Relaxed structures from a DFT study of these cases:
- (cyclopentadienyl)tris(dimethylamido)hafnium adsorbed on a full inhibitor layer of 1,3-dimethylimidazol-2-ylidene (bound by IMe → C5H7N2* + ½ H2; 3.8 per nm²) on bare Ru(0001)
- the reaction HfCp(NMe2)3 → C11H22HfN3* + H* (by C-H scission; HfCp(NMe2)3 = (cyclopentadienyl)tris(dimethylamido)hafnium) at a full inhibitor layer of 1,3-dimethylimidazol-2-ylidene (bound by IMe → C5H7N2* + ½ H2; 3.8 per nm²) on bare Ru(0001)
- the reaction HfCp(NMe2)3 → Hf(C5H5)(NMe2)2* + NMe2* (HfCp(NMe2)3 = (cyclopentadienyl)tris(dimethylamido)hafnium) at a full inhibitor layer of 1,3-dimethylimidazol-2-ylidene (bound by IMe → C5H7N2* + ½ H2; 3.8 per nm²) on bare Ru(0001)
- (cyclopentadienyl)tris(dimethylamido)hafnium adsorbed on a full inhibitor layer of 1,3-dimethylimidazol-2-ylidene (bound by IMe → C5H7N2* + ½ H2; 3.8 per nm²), less one molecule per cell, on bare Ru(0001)
- the reaction HfCp(NMe2)3 → C11H22HfN3* + H* (by C-H scission; HfCp(NMe2)3 = (cyclopentadienyl)tris(dimethylamido)hafnium) at a full inhibitor layer of 1,3-dimethylimidazol-2-ylidene (bound by IMe → C5H7N2* + ½ H2; 3.8 per nm²), less one molecule per cell, on bare Ru(0001)
- the reaction HfCp(NMe2)3 → Hf(C5H5)(NMe2)2* + NMe2* (HfCp(NMe2)3 = (cyclopentadienyl)tris(dimethylamido)hafnium) at a full inhibitor layer of 1,3-dimethylimidazol-2-ylidene (bound by IMe → C5H7N2* + ½ H2; 3.8 per nm²), less one molecule per cell, on bare Ru(0001)

They can include metastable forms and reference structures, such as a clean host or a free molecule. Learned potentials proposed many of the starting structures, and made any amorphous part.

A slab (C36H58HfN13Ru100), relaxed in r2SCAN+rVV10 with the first 50 atoms held:
208
Lattice="13.485 0 0 -6.7425 11.6784 0 0 0 30" pbc="T T F"
Ru 0 1.557 6
Ru 2.697 1.557 6
Ru 5.394 1.557 6
Ru 8.091 1.557 6
Ru 10.788 1.557 6
Ru -1.349 3.893 6
Ru 1.348 3.893 6
Ru 4.045 3.893 6
Ru 6.742 3.893 6
Ru 9.439 3.893 6
Ru -2.697 6.229 6
Ru 0 6.229 6
Ru 2.697 6.229 6
Ru 5.394 6.229 6
Ru 8.091 6.229 6
Ru -4.046 8.564 6
Ru -1.349 8.564 6
Ru 1.348 8.564 6
Ru 4.045 8.564 6
Ru 6.742 8.564 6
Ru -5.394 10.9 6
Ru -2.697 10.9 6
Ru 0 10.9 6
Ru 2.697 10.9 6
Ru 5.394 10.9 6
Ru 1.348 0.779 8.126
Ru 4.045 0.779 8.126
Ru 6.742 0.779 8.126
Ru 9.439 0.779 8.126
Ru 12.136 0.779 8.126
Ru 0 3.114 8.126
Ru 2.697 3.114 8.126
Ru 5.394 3.114 8.126
Ru 8.091 3.114 8.126
Ru 10.788 3.114 8.126
Ru -1.349 5.45 8.126
Ru 1.348 5.45 8.126
Ru 4.045 5.45 8.126
Ru 6.742 5.45 8.126
Ru 9.439 5.45 8.126
Ru -2.697 7.786 8.126
Ru 0 7.786 8.126
Ru 2.697 7.786 8.126
Ru 5.394 7.786 8.126
Ru 8.091 7.786 8.126
Ru -4.046 10.121 8.126
Ru -1.349 10.121 8.126
Ru 1.348 10.121 8.126
Ru 4.045 10.121 8.126
Ru 6.742 10.121 8.126
Ru 8.087 1.54 10.241
Ru 10.796 1.564 10.227
Ru -1.345 3.89 10.235
Ru 1.351 3.899 10.226
Ru 4.048 3.897 10.248
Ru -2.69 6.228 10.248
Ru 0.005 6.216 10.249
Ru 2.702 6.219 10.245
Ru 5.39 6.223 10.237
Ru 8.088 6.224 10.248
Ru 4.042 8.545 10.24
Ru -4.036 8.565 10.239
Ru -1.351 8.567 10.248
Ru 1.345 8.573 10.248
Ru 6.755 8.563 10.234
Ru -5.386 10.903 10.241
Ru -2.692 10.897 10.238
Ru 5.389 10.898 10.248
Ru 5.397 1.549 10.257
Ru 0 1.564 10.251
Ru 2.694 1.551 10.257
Ru 6.738 3.896 10.252
Ru 9.452 3.886 10.263
Ru 0.01 10.901 10.273
Ru 2.685 10.903 10.251
Ru 12.172 0.74 12.311
Ru 1.379 0.802 12.266
Ru 4.038 0.798 12.284
Ru 9.457 0.818 12.322
Ru 2.714 3.111 12.274
Ru 5.369 3.114 12.278
Ru 8.104 3.115 12.287
Ru 10.816 3.126 12.283
Ru 1.343 5.447 12.28
Ru 6.746 5.433 12.298
Ru 9.47 5.412 12.317
Ru -1.343 5.47 12.292
Ru -2.666 7.757 12.283
Ru -0.01 7.754 12.276
Ru 2.682 7.756 12.264
Ru 5.382 7.813 12.314
Ru 8.125 7.759 12.309
Ru -1.335 10.097 12.344
Ru 4.054 10.106 12.268
Ru 6.752 10.104 12.259
Ru 6.689 0.808 12.43
Ru 0.005 3.102 12.443
Ru -4.075 10.124 12.429
Ru 1.426 10.104 12.426
Ru 4.067 5.452 12.454
H 8.102 4.681 13.379
C 12.64 0.386 14.358
C 9.443 0.951 14.433
C -0.154 2.793 14.449
C 8.339 7.55 14.404
C 5.119 8.078 14.406
C -4.488 9.96 14.438
C 1.994 10.217 14.428
C 6.255 0.704 14.459
H 6.095 3.464 14.505
C 4.249 5.724 14.475
C -1.201 9.977 14.456
H 6.757 11.387 14.507
H 2.63 3.534 14.617
H 2.328 7.38 14.629
H 4.334 8.816 14.629
H 9.186 6.902 14.654
H 3.642 0.659 14.768
H 10.383 1.349 14.822
H 8.647 1.614 14.768
H -2.511 4.907 14.769
H 1.334 5.142 14.759
H 7.446 7.079 14.828
H -0.46 9.244 14.772
H 1.956 1.169 14.852
H -0.348 5.606 14.946
H 0.63 7.731 14.923
H 6.029 8.46 14.875
H -2.166 9.658 14.854
H 5.057 11.585 14.87
N -0.545 1.629 15.066
N 4.75 6.842 15.098
H -2.208 7.068 15.127
N -4.952 8.832 15.067
N -0.868 11.238 15.11
N 2.48 11.332 15.065
H 7.679 3.239 15.227
H 4.113 2.838 15.271
C 1.638 7.884 15.318
C 2.725 0.575 15.357
C 6.613 3.035 15.373
C 0.454 5.022 15.404
N 1.956 9.282 15.448
N 6.33 1.628 15.489
N 0.085 3.639 15.511
C 3.343 3.586 15.451
N 3.898 4.912 15.538
N -4.408 10.874 15.473
C 10.631 4.779 15.799
H 10.219 3.814 16.084
C -2.213 7.02 16.225
H 6.263 3.538 16.274
H 1.732 7.423 16.302
H 2.897 0.966 16.36
C -0.563 1.759 16.435
H 2.816 3.365 16.382
H 0.68 5.395 16.406
C -5.162 9.043 16.409
C 2.726 11.1 16.396
C 4.715 6.724 16.467
C -0.993 11.43 16.463
H -1.177 7.116 16.563
H -2.782 7.865 16.616
C 2.403 9.809 16.64
C 6.032 1.052 16.709
C -0.178 3.028 16.719
C 4.187 5.509 16.749
H 7.609 5.601 16.692
N -2.798 5.755 16.688
C -4.826 10.329 16.667
H 9.848 0.195 17.042
H 7.964 8.256 17.048
H 12.641 0.938 17.073
H 5.06 7.517 17.108
H -1.297 10.631 17.118
H 2.463 9.214 17.536
H 6.039 1.624 17.622
H -4.863 10.912 17.573
H 8.319 3.201 17.667
H -0.11 3.565 17.65
H 4.015 5.008 17.687
C 7.73 5.352 17.738
C 8.111 4.086 18.254
H 10.725 2.634 18.362
Hf 10.009 5.575 18.721
H -1.475 8.485 18.748
C 7.564 6.224 18.835
H 7.279 7.264 18.784
H -1.159 6.754 18.918
H -1.281 2.357 19.272
C 11.208 2.82 19.325
C -1.659 7.614 19.391
N -2.186 4.237 19.606
N -3.082 7.36 19.565
H -3.676 9.379 19.56
C 8.173 4.181 19.668
C 7.847 5.508 20.025
H 10.646 2.281 20.106
C -3.742 8.479 20.189
H 8.446 3.387 20.347
H -1.157 7.784 20.354
H 8.69 8.261 20.359
H -0.415 4.101 20.751
C -1.452 4.461 20.833
H 7.828 5.909 21.028
H -1.421 5.521 21.087
H -3.283 8.723 21.157
H -1.908 3.929 21.683

A slab (C36H58HfN13Ru100), relaxed in r2SCAN+rVV10 with the first 50 atoms held:
208
Lattice="13.485 0 0 -6.7425 11.6784 0 0 0 30" pbc="T T F"
Ru 0 1.557 6
Ru 2.697 1.557 6
Ru 5.394 1.557 6
Ru 8.091 1.557 6
Ru 10.788 1.557 6
Ru -1.349 3.893 6
Ru 1.348 3.893 6
Ru 4.045 3.893 6
Ru 6.742 3.893 6
Ru 9.439 3.893 6
Ru -2.697 6.229 6
Ru 0 6.229 6
Ru 2.697 6.229 6
Ru 5.394 6.229 6
Ru 8.091 6.229 6
Ru -4.046 8.564 6
Ru -1.349 8.564 6
Ru 1.348 8.564 6
Ru 4.045 8.564 6
Ru 6.742 8.564 6
Ru -5.394 10.9 6
Ru -2.697 10.9 6
Ru 0 10.9 6
Ru 2.697 10.9 6
Ru 5.394 10.9 6
Ru 1.348 0.779 8.126
Ru 4.045 0.779 8.126
Ru 6.742 0.779 8.126
Ru 9.439 0.779 8.126
Ru 12.136 0.779 8.126
Ru 0 3.114 8.126
Ru 2.697 3.114 8.126
Ru 5.394 3.114 8.126
Ru 8.091 3.114 8.126
Ru 10.788 3.114 8.126
Ru -1.349 5.45 8.126
Ru 1.348 5.45 8.126
Ru 4.045 5.45 8.126
Ru 6.742 5.45 8.126
Ru 9.439 5.45 8.126
Ru -2.697 7.786 8.126
Ru 0 7.786 8.126
Ru 2.697 7.786 8.126
Ru 5.394 7.786 8.126
Ru 8.091 7.786 8.126
Ru -4.046 10.121 8.126
Ru -1.349 10.121 8.126
Ru 1.348 10.121 8.126
Ru 4.045 10.121 8.126
Ru 6.742 10.121 8.126
Ru 8.088 1.542 10.239
Ru -0.001 1.565 10.25
Ru 10.793 1.565 10.223
Ru -1.342 3.889 10.241
Ru 1.35 3.899 10.228
Ru 4.049 3.896 10.249
Ru -2.687 6.227 10.247
Ru 2.699 6.22 10.246
Ru 5.389 6.222 10.237
Ru 8.085 6.226 10.244
Ru 4.042 8.544 10.24
Ru -4.037 8.567 10.24
Ru -1.352 8.564 10.248
Ru 6.754 8.563 10.233
Ru -5.384 10.902 10.244
Ru -2.694 10.898 10.237
Ru 5.388 10.898 10.246
Ru 2.695 1.552 10.261
Ru 5.398 1.55 10.257
Ru 6.737 3.896 10.253
Ru 9.453 3.886 10.267
Ru 0.005 6.214 10.252
Ru 1.347 8.573 10.253
Ru 0.012 10.902 10.269
Ru 2.685 10.903 10.253
Ru 12.171 0.732 12.299
Ru 1.373 0.805 12.266
Ru 4.045 0.799 12.286
Ru 9.461 0.811 12.32
Ru 2.711 3.114 12.277
Ru 5.37 3.117 12.282
Ru 8.104 3.116 12.29
Ru 10.811 3.13 12.289
Ru 1.344 5.444 12.284
Ru 6.749 5.435 12.298
Ru 9.467 5.41 12.304
Ru -1.354 5.467 12.298
Ru 2.685 7.75 12.268
Ru -2.666 7.761 12.284
Ru -0.01 7.751 12.277
Ru 5.389 7.81 12.312
Ru 8.132 7.766 12.303
Ru -1.331 10.1 12.329
Ru 4.052 10.104 12.268
Ru 6.753 10.103 12.258
Ru 6.69 0.808 12.418
Ru -0.002 3.097 12.445
Ru 4.061 5.455 12.448
Ru -4.072 10.135 12.428
Ru 1.419 10.102 12.42
H 8.105 4.685 13.379
C 12.677 0.328 14.325
C 6.261 0.686 14.448
H 2.785 0.923 14.417
C 9.481 0.893 14.427
C -0.207 2.758 14.449
H 1.284 7.576 14.405
C 8.458 7.57 14.382
C 5.162 8.071 14.406
C -1.189 9.962 14.428
C 2 10.161 14.44
C 4.221 5.745 14.473
C -4.471 9.997 14.459
H 6.806 11.341 14.463
H 6.068 3.462 14.597
H 9.38 7 14.585
H 4.409 8.84 14.644
H 2.533 3.59 14.659
H -0.488 9.191 14.744
H 10.418 1.297 14.815
H 8.687 1.542 14.788
H 1.14 5.191 14.838
H 7.626 7.019 14.834
H -2.176 9.681 14.801
H 5.104 11.506 14.833
H -0.582 5.541 14.903
H 6.095 8.409 14.863
N -0.534 1.567 15.047
H 7.726 3.181 15.121
N 4.753 6.848 15.093
N -4.908 8.847 15.065
N -0.819 11.205 15.091
N 2.536 11.266 15.052
H 4.06 2.866 15.176
C 6.68 2.997 15.379
C 3.307 3.61 15.439
C 0.228 5.017 15.425
C 1.463 7.882 15.446
C 2.709 0.601 15.466
N 6.387 1.589 15.487
N -0.051 3.609 15.52
N 3.879 4.929 15.532
N 1.954 9.239 15.472
N -4.432 10.895 15.506
H 2.208 7.215 15.883
H 3.676 0.733 15.954
H 1.955 1.211 15.966
H 0.524 7.801 16.008
H 10.712 3.996 16.068
H -2.168 6.568 16.061
H 6.465 3.473 16.336
H 8.75 5.796 16.251
C -0.575 1.679 16.419
H 2.851 3.359 16.399
H 0.348 5.418 16.432
H -2.042 8.398 16.399
C -5.128 9.021 16.409
C 2.805 11.042 16.379
C 4.759 6.711 16.462
C -0.842 11.362 16.456
C 2.444 9.767 16.646
C 6.19 0.983 16.708
C -0.273 2.965 16.721
C 4.214 5.503 16.742
C -4.837 10.314 16.689
C -2.165 7.386 16.77
C 9.965 4.039 16.851
C 8.921 4.985 16.944
H 9.954 0.14 17.005
H 12.673 0.835 17.044
H 8.031 8.212 17.042
H 5.13 7.493 17.103
H -1.071 10.543 17.116
H 2.495 9.182 17.548
H 6.285 1.53 17.631
H -4.893 10.878 17.604
H -0.28 3.5 17.656
H 4.038 5 17.679
C 9.843 3.143 17.946
N -2.508 7.164 18.044
C 8.146 4.679 18.083
H 10.498 2.309 18.152
H 7.273 5.225 18.411
H -2.957 9.182 18.442
H -0.046 6.432 18.621
C 8.713 3.539 18.708
H 0.916 4.959 18.848
Hf -3.039 5.332 18.945
C -2.417 8.346 18.9
H -1.368 8.642 19.027
C 0.112 5.579 19.284
N -1.112 4.832 19.465
H 8.364 3.068 19.615
H -0.176 2.958 19.846
H -2.848 8.145 19.881
H 0.501 5.954 20.246
C -0.889 3.668 20.299
H 11.66 3.13 20.477
H 7.622 5.278 20.611
N 9.664 5.758 20.794
H -0.479 3.947 21.283
C 8.33 5.658 21.346
H -1.893 6.314 21.45
H 7.964 6.638 21.688
C -2.915 6.244 21.825
H 8.307 4.989 22.22
H -3.214 7.241 22.184
H -2.912 5.577 22.7

A slab (C36H58HfN13Ru100, net moment 0.8 μB), relaxed in r2SCAN+rVV10 with the first 50 atoms held:
208
Lattice="13.485 0 0 -6.7425 11.6784 0 0 0 30" pbc="T T F"
Ru 0 1.557 6
Ru 2.697 1.557 6
Ru 5.394 1.557 6
Ru 8.091 1.557 6
Ru 10.788 1.557 6
Ru -1.349 3.893 6
Ru 1.348 3.893 6
Ru 4.045 3.893 6
Ru 6.742 3.893 6
Ru 9.439 3.893 6
Ru -2.697 6.229 6
Ru 0 6.229 6
Ru 2.697 6.229 6
Ru 5.394 6.229 6
Ru 8.091 6.229 6
Ru -4.046 8.564 6
Ru -1.349 8.564 6
Ru 1.348 8.564 6
Ru 4.045 8.564 6
Ru 6.742 8.564 6
Ru -5.394 10.9 6
Ru -2.697 10.9 6
Ru 0 10.9 6
Ru 2.697 10.9 6
Ru 5.394 10.9 6
Ru 1.348 0.779 8.126
Ru 4.045 0.779 8.126
Ru 6.742 0.779 8.126
Ru 9.439 0.779 8.126
Ru 12.136 0.779 8.126
Ru 0 3.114 8.126
Ru 2.697 3.114 8.126
Ru 5.394 3.114 8.126
Ru 8.091 3.114 8.126
Ru 10.788 3.114 8.126
Ru -1.349 5.45 8.126
Ru 1.348 5.45 8.126
Ru 4.045 5.45 8.126
Ru 6.742 5.45 8.126
Ru 9.439 5.45 8.126
Ru -2.697 7.786 8.126
Ru 0 7.786 8.126
Ru 2.697 7.786 8.126
Ru 5.394 7.786 8.126
Ru 8.091 7.786 8.126
Ru -4.046 10.121 8.126
Ru -1.349 10.121 8.126
Ru 1.348 10.121 8.126
Ru 4.045 10.121 8.126
Ru 6.742 10.121 8.126
Ru 8.087 1.54 10.24
Ru 10.795 1.565 10.226
Ru -1.343 3.89 10.238
Ru 1.351 3.899 10.227
Ru 4.048 3.897 10.248
Ru -2.688 6.228 10.247
Ru 0.005 6.216 10.25
Ru 2.701 6.219 10.245
Ru 5.389 6.223 10.237
Ru 8.087 6.226 10.245
Ru 4.042 8.545 10.24
Ru -4.037 8.565 10.239
Ru -1.351 8.567 10.249
Ru 1.344 8.573 10.248
Ru 6.754 8.564 10.234
Ru -5.386 10.903 10.242
Ru -2.692 10.897 10.238
Ru 5.389 10.898 10.248
Ru 5.398 1.549 10.258
Ru -0.001 1.564 10.251
Ru 2.694 1.551 10.258
Ru 6.737 3.895 10.253
Ru 9.453 3.886 10.264
Ru 0.01 10.902 10.272
Ru 2.685 10.903 10.251
Ru 12.173 0.738 12.31
Ru 1.378 0.802 12.267
Ru 4.038 0.798 12.284
Ru 9.458 0.818 12.321
Ru 2.713 3.111 12.275
Ru 5.369 3.115 12.28
Ru 8.103 3.116 12.286
Ru 10.815 3.128 12.285
Ru 1.342 5.447 12.281
Ru 6.747 5.433 12.297
Ru 9.467 5.414 12.306
Ru -1.347 5.47 12.294
Ru -2.666 7.759 12.284
Ru -0.011 7.754 12.277
Ru 2.682 7.757 12.264
Ru 5.384 7.813 12.314
Ru 8.127 7.758 12.308
Ru -1.334 10.1 12.344
Ru 4.055 10.106 12.269
Ru 6.752 10.104 12.26
Ru 6.69 0.81 12.431
Ru 0.003 3.101 12.443
Ru -4.075 10.124 12.426
Ru 1.426 10.105 12.423
Ru 4.066 5.453 12.45
H 8.1 4.673 13.377
C 12.644 0.38 14.356
C 9.448 0.948 14.43
C 8.373 7.535 14.399
C 5.136 8.073 14.408
C -4.478 9.952 14.44
C 2.004 10.213 14.426
C 6.261 0.708 14.466
C -0.171 2.791 14.453
H 6.133 3.474 14.527
C 4.249 5.725 14.474
C -1.194 9.979 14.454
H 6.762 11.382 14.506
H 2.604 3.549 14.627
H 9.226 6.893 14.645
H 2.312 7.382 14.598
H 4.363 8.822 14.639
H 3.636 0.658 14.769
H 10.385 1.35 14.822
H 8.65 1.608 14.765
H 1.29 5.159 14.771
H 7.488 7.055 14.829
H -0.446 9.251 14.764
H 1.946 1.158 14.865
H -2.671 4.95 14.926
H -0.406 5.596 14.948
H 6.055 8.44 14.872
H -2.154 9.652 14.858
H 5.061 11.575 14.864
H 0.624 7.727 14.96
N -0.548 1.622 15.067
N 4.754 6.84 15.097
N -4.925 8.817 15.066
N -0.866 11.241 15.11
N 2.488 11.328 15.061
H 4.108 2.845 15.226
H 7.707 3.23 15.268
H -2.244 7.084 15.286
C 1.646 7.879 15.316
C 2.722 0.566 15.362
C 6.638 3.035 15.397
C 3.341 3.588 15.441
C 0.405 5.026 15.409
N 1.968 9.277 15.444
N 6.34 1.627 15.5
N 0.059 3.637 15.514
N 3.898 4.913 15.534
N -4.401 10.862 15.475
C 10.541 4.811 15.971
H 6.282 3.533 16.299
H 10.133 3.853 16.278
H 1.779 7.409 16.291
H 2.898 0.955 16.365
C -0.561 1.748 16.437
H 2.841 3.35 16.382
H 0.615 5.405 16.411
C -2.207 7.041 16.382
C -5.127 9.018 16.41
C 2.733 11.097 16.392
C 4.722 6.719 16.466
C -0.989 11.426 16.465
C 2.413 9.805 16.636
C 6.041 1.046 16.716
C -0.189 3.02 16.721
C 4.192 5.505 16.747
H -1.154 7.111 16.675
C -4.803 10.307 16.671
H 7.583 5.627 16.81
H -2.728 7.915 16.78
N -2.815 5.801 16.878
H 9.852 0.194 17.038
H 12.651 0.924 17.075
H 5.075 7.508 17.109
H 8.025 8.221 17.051
H -1.292 10.624 17.116
H 2.471 9.212 17.533
H 6.052 1.612 17.632
H -4.833 10.882 17.581
H -0.125 3.556 17.653
H 4.025 5.003 17.686
H 8.278 3.256 17.854
C 7.686 5.406 17.864
H 10.838 2.775 18.4
C 8.061 4.155 18.416
Hf 9.971 5.653 18.86
C 7.514 6.309 18.935
H 7.233 7.348 18.853
H -1.458 8.541 18.939
H -1.174 6.805 19.125
C 11.209 2.913 19.42
H -1.269 2.468 19.451
C -1.675 7.674 19.577
N -3.107 7.44 19.706
H -3.66 9.472 19.697
N -2.25 4.312 19.784
C 8.11 4.288 19.828
H 10.577 2.317 20.101
C 7.78 5.622 20.146
C -3.77 8.566 20.312
H 8.652 8.367 20.436
H 8.377 3.512 20.53
H -1.203 7.842 20.556
H -0.645 4.132 21.147
C -1.686 4.488 21.103
H 7.753 6.049 21.138
H -3.348 8.794 21.302
H -1.692 5.541 21.394
H -2.247 3.928 21.871

A slab (C36H58HfN13Ru100), relaxed in r2SCAN+rVV10 with the first 50 atoms held:
208
Lattice="13.485 0 0 -6.7425 11.6784 0 0 0 30" pbc="T T F"
Ru 0 1.557 6
Ru 2.697 1.557 6
Ru 5.394 1.557 6
Ru 8.091 1.557 6
Ru 10.788 1.557 6
Ru -1.349 3.893 6
Ru 1.348 3.893 6
Ru 4.045 3.893 6
Ru 6.742 3.893 6
Ru 9.439 3.893 6
Ru -2.697 6.229 6
Ru 0 6.229 6
Ru 2.697 6.229 6
Ru 5.394 6.229 6
Ru 8.091 6.229 6
Ru -4.046 8.564 6
Ru -1.349 8.564 6
Ru 1.348 8.564 6
Ru 4.045 8.564 6
Ru 6.742 8.564 6
Ru -5.394 10.9 6
Ru -2.697 10.9 6
Ru 0 10.9 6
Ru 2.697 10.9 6
Ru 5.394 10.9 6
Ru 1.348 0.779 8.126
Ru 4.045 0.779 8.126
Ru 6.742 0.779 8.126
Ru 9.439 0.779 8.126
Ru 12.136 0.779 8.126
Ru 0 3.114 8.126
Ru 2.697 3.114 8.126
Ru 5.394 3.114 8.126
Ru 8.091 3.114 8.126
Ru 10.788 3.114 8.126
Ru -1.349 5.45 8.126
Ru 1.348 5.45 8.126
Ru 4.045 5.45 8.126
Ru 6.742 5.45 8.126
Ru 9.439 5.45 8.126
Ru -2.697 7.786 8.126
Ru 0 7.786 8.126
Ru 2.697 7.786 8.126
Ru 5.394 7.786 8.126
Ru 8.091 7.786 8.126
Ru -4.046 10.121 8.126
Ru -1.349 10.121 8.126
Ru 1.348 10.121 8.126
Ru 4.045 10.121 8.126
Ru 6.742 10.121 8.126
Ru 8.088 1.546 10.248
Ru 10.79 1.56 10.232
Ru -1.333 3.899 10.25
Ru 1.351 3.9 10.23
Ru 4.046 3.895 10.246
Ru -2.689 6.214 10.243
Ru 0.006 6.208 10.246
Ru 2.7 6.215 10.245
Ru 5.397 6.219 10.236
Ru 4.041 8.544 10.237
Ru -4.039 8.562 10.248
Ru -1.343 8.569 10.245
Ru 1.339 8.57 10.249
Ru 6.753 8.564 10.234
Ru -5.383 10.902 10.243
Ru -2.69 10.896 10.243
Ru 2.68 10.905 10.249
Ru 5.387 10.9 10.247
Ru 5.397 1.549 10.258
Ru -0.004 1.563 10.251
Ru 2.695 1.551 10.251
Ru 6.733 3.893 10.254
Ru 9.437 3.898 10.255
Ru 8.089 6.217 10.253
Ru 0.006 10.908 10.273
Ru 12.17 0.732 12.306
Ru 1.385 0.802 12.259
Ru 4.036 0.797 12.28
Ru 9.461 0.797 12.331
Ru 2.714 3.111 12.271
Ru 5.375 3.117 12.278
Ru 8.08 3.14 12.279
Ru 10.797 3.086 12.261
Ru 1.327 5.442 12.285
Ru 6.763 5.414 12.289
Ru 2.679 7.748 12.256
Ru -2.673 7.8 12.265
Ru 0.004 7.769 12.269
Ru 5.36 7.823 12.306
Ru 8.078 7.755 12.299
Ru 4.042 10.104 12.257
Ru 6.746 10.11 12.257
Ru 6.711 0.825 12.436
Ru 0.033 3.074 12.445
Ru 4.079 5.449 12.442
Ru 9.492 5.437 12.357
Ru -1.385 5.453 12.361
Ru -4.082 10.114 12.424
Ru -1.333 10.119 12.36
Ru 1.404 10.086 12.413
N -2.661 5.488 14.099
C 12.705 0.29 14.317
C 9.523 0.825 14.444
H 6.86 3.413 14.439
H 10.598 3.394 14.436
H -2.667 7.623 14.38
C 8.047 7.596 14.404
C 4.935 8.147 14.371
C -4.538 9.942 14.431
C 1.934 10.137 14.422
H 6.785 11.235 14.426
C 6.385 0.759 14.489
C 0.025 2.669 14.451
C 4.301 5.727 14.457
H 4.066 8.797 14.547
C -1.224 10.078 14.48
H 1.452 4.982 14.602
H 3.742 0.51 14.691
H 2.846 3.398 14.714
H 8.769 6.858 14.743
H 0.536 7.731 14.673
H 10.484 1.165 14.832
H 8.771 1.519 14.806
H 7.079 7.258 14.773
H -0.56 9.285 14.82
H 2.134 1.195 14.936
C -2.474 6.674 14.922
H 2.207 7.214 14.861
H 5.773 8.645 14.868
H -2.214 9.854 14.879
H 5.121 11.526 14.858
N -0.37 1.493 15.045
H 4.49 2.863 15.013
C 10.719 4.345 14.989
N 8.347 8.872 15.049
N 4.683 6.892 15.078
N 2.507 11.208 15.058
N -0.782 11.308 15.134
H -1.458 6.738 15.327
C 1.42 7.827 15.311
C 2.873 0.507 15.355
C 3.69 3.491 15.408
H -0.049 5.48 15.401
N 1.828 9.203 15.436
N 6.571 1.654 15.533
C 7.015 3.026 15.458
N 0.4 3.442 15.532
C 0.813 4.818 15.482
N 4.093 4.868 15.515
N -4.399 10.851 15.463
H 9.824 4.464 15.631
H 8.076 3.118 15.699
H -1.895 4.24 15.652
H -3.163 6.668 15.789
H 6.434 3.642 16.148
H 3.176 0.839 16.348
H 1.191 7.451 16.31
C -0.25 1.543 16.415
H 3.389 3.139 16.397
H 1.38 5.049 16.386
C 4.711 6.757 16.447
C 8.096 9.126 16.378
C 2.752 10.945 16.386
C -0.835 11.477 16.496
C 2.333 9.683 16.625
C -4.925 10.37 16.641
C 0.225 2.773 16.726
C 4.346 5.483 16.727
C 6.29 1.07 16.752
H 9.929 0.004 17.037
H 12.989 0.694 17.029
H 7.6 8.409 17.007
H 4.986 7.574 17.091
H 7.59 6.257 17.155
H -1.055 8.202 17.205
H -1.151 10.683 17.151
H 10.849 1.994 17.341
H 9.559 3.172 17.392
H 2.35 9.081 17.518
H -4.925 10.957 17.544
H -2.78 8.243 17.563
H 6.391 1.61 17.678
H 0.421 3.243 17.675
H 4.264 4.957 17.664
C 10.217 2.559 18.038
C -1.803 8.002 17.988
C 7.937 6.027 18.153
H 0.349 6.435 18.159
H 7.348 3.887 18.361
N -1.742 6.626 18.433
H 9.565 1.862 18.591
Hf 10.249 5.253 18.564
C 7.761 4.778 18.813
H -1.605 8.702 18.816
N 10.998 3.408 18.917
C -0.42 6.307 18.938
H 8.797 7.948 18.918
C 8.524 6.919 19.096
H -0.374 5.269 19.278
H -0.986 2.003 19.383
H -0.14 6.953 19.783
C 11.767 2.662 19.874
C 8.287 4.872 20.111
C 8.798 6.188 20.287
H 11.127 2.019 20.499
H -1.176 3.339 20.537
H 8.342 4.073 20.835
H 9.228 6.585 21.193
